Relaxed structures: Pa-3 RuTe2(100) on Fm-3m PbSe(100)

1 cell of RuTe2(100) on 2 of PbSe(100), with [001] along [001]; the film is strained by −4.2% and −4.2% in the plane and +2.3% along its normal. The learned potential PET-MAD placed the film on the substrate, for up to three pairs of terminations. DFT then relaxed up to 6 Å on each side of the interface, with the rest of the substrate held and the rest of the film rigid, and the same atoms of each slab alone.

The interface (16 Pb, 14 Ru, 16 Se and 28 Te atoms), relaxed in r2SCAN+rVV10:
74
Lattice="4.3452 4.3452 0 -4.3452 4.3452 0 0 0 60.48" pbc="T T F"
Pb 2.168 2.171 7.202
Se -0.003 4.338 7.181
Pb 2.168 6.516 7.202
Se -0.002 8.683 7.181
Se 2.168 2.169 10.086
Pb -0.003 4.345 10.079
Pb 4.342 4.345 10.079
Se 2.168 6.514 10.086
Se 0 0 13.288
Pb -2.173 2.173 13.288
Pb 2.173 2.173 13.288
Se 0 4.345 13.288
Pb 0 0 16.36
Se -2.173 2.173 16.36
Se 2.173 2.173 16.36
Pb 0 4.345 16.36
Se 0 0 19.433
Pb -2.173 2.173 19.433
Pb 2.173 2.173 19.433
Se 0 4.345 19.433
Pb 0 0 22.506
Se -2.173 2.173 22.506
Se 2.173 2.173 22.506
Pb 0 4.345 22.506
Se -4.327 4.348 25.582
Se 0.006 4.36 25.581
Pb -2.176 6.511 25.667
Pb 2.169 6.511 25.666
Pb -0.001 4.261 28.563
Pb 4.265 4.34 28.564
Se -2.125 2.157 28.751
Se 2.161 2.217 28.752
Te -3.499 4.109 31.695
Te -0.223 5.179 31.696
Ru -2.43 6.221 32.665
Ru 1.888 6.248 32.665
Te -0.266 2.993 33.414
Te 3.006 4.066 33.413
Te -2.422 5.177 34.968
Te 0.845 6.255 34.968
Ru -0.235 4.098 35.828
Ru -0.235 8.441 35.826
Te -1.323 1.928 36.705
Te 1.941 3.008 36.706
Te -3.492 4.103 38.237
Te -0.227 5.185 38.242
Ru -2.406 6.267 39.109
Ru 1.941 6.271 39.107
Te -0.236 3.01 39.979
Te 3.025 4.091 39.978
Te -2.411 5.181 41.522
Te 0.854 6.262 41.521
Ru -0.232 4.096 42.391
Ru -0.233 8.44 42.389
Te -1.317 1.93 43.26
Te 1.944 3.011 43.261
Te -3.492 4.103 44.8
Te -0.227 5.185 44.805
Ru -2.406 6.267 45.672
Ru 1.941 6.271 45.671
Te -0.236 3.01 46.543
Te 3.025 4.091 46.542
Te -2.411 5.181 48.086
Te 0.854 6.262 48.085
Ru -0.231 4.091 48.954
Ru -0.235 8.44 48.952
Te -1.289 1.933 49.803
Te 1.951 3.039 49.805
Te -3.48 4.117 51.411
Te -0.208 5.192 51.416
Ru 1.935 2.008 52.083
Ru 2.029 6.263 52.083
Te -0.251 3.03 53.192
Te 3.046 4.077 53.186

The strained slab of Pa-3 RuTe2(100) alone (14 Ru and 28 Te atoms), relaxed in r2SCAN+rVV10:
42
Lattice="4.3452 4.3452 0 -4.3452 4.3452 0 0 0 35.84" pbc="T T F"
Te -3.503 4.13 7.162
Te -0.204 5.176 7.163
Ru -2.418 6.214 8.218
Ru 1.88 6.261 8.219
Te -0.263 3.007 8.927
Te 3.018 4.07 8.926
Te -2.421 5.175 10.499
Te 0.841 6.258 10.499
Ru -0.232 4.103 11.357
Ru -0.231 8.447 11.355
Te -1.321 1.931 12.23
Te 1.942 3.011 12.231
Te -3.491 4.106 13.764
Te -0.227 5.189 13.77
Ru -2.405 6.27 14.637
Ru 1.942 6.275 14.635
Te -0.236 3.013 15.507
Te 3.026 4.095 15.506
Te -2.41 5.185 17.05
Te 0.855 6.266 17.049
Ru -0.231 4.1 17.918
Ru -0.232 8.444 17.917
Te -1.316 1.933 18.788
Te 1.945 3.014 18.789
Te -3.491 4.106 20.328
Te -0.227 5.189 20.333
Ru -2.405 6.27 21.2
Ru 1.942 6.275 21.198
Te -0.236 3.013 22.071
Te 3.026 4.095 22.07
Te -2.41 5.185 23.614
Te 0.855 6.266 23.613
Ru -0.23 4.094 24.482
Ru -0.235 8.444 24.48
Te -1.288 1.936 25.331
Te 1.952 3.042 25.332
Te -3.479 4.121 26.939
Te -0.207 5.196 26.944
Ru 1.936 2.011 27.611
Ru 2.03 6.267 27.611
Te -0.25 3.033 28.72
Te 3.047 4.081 28.714
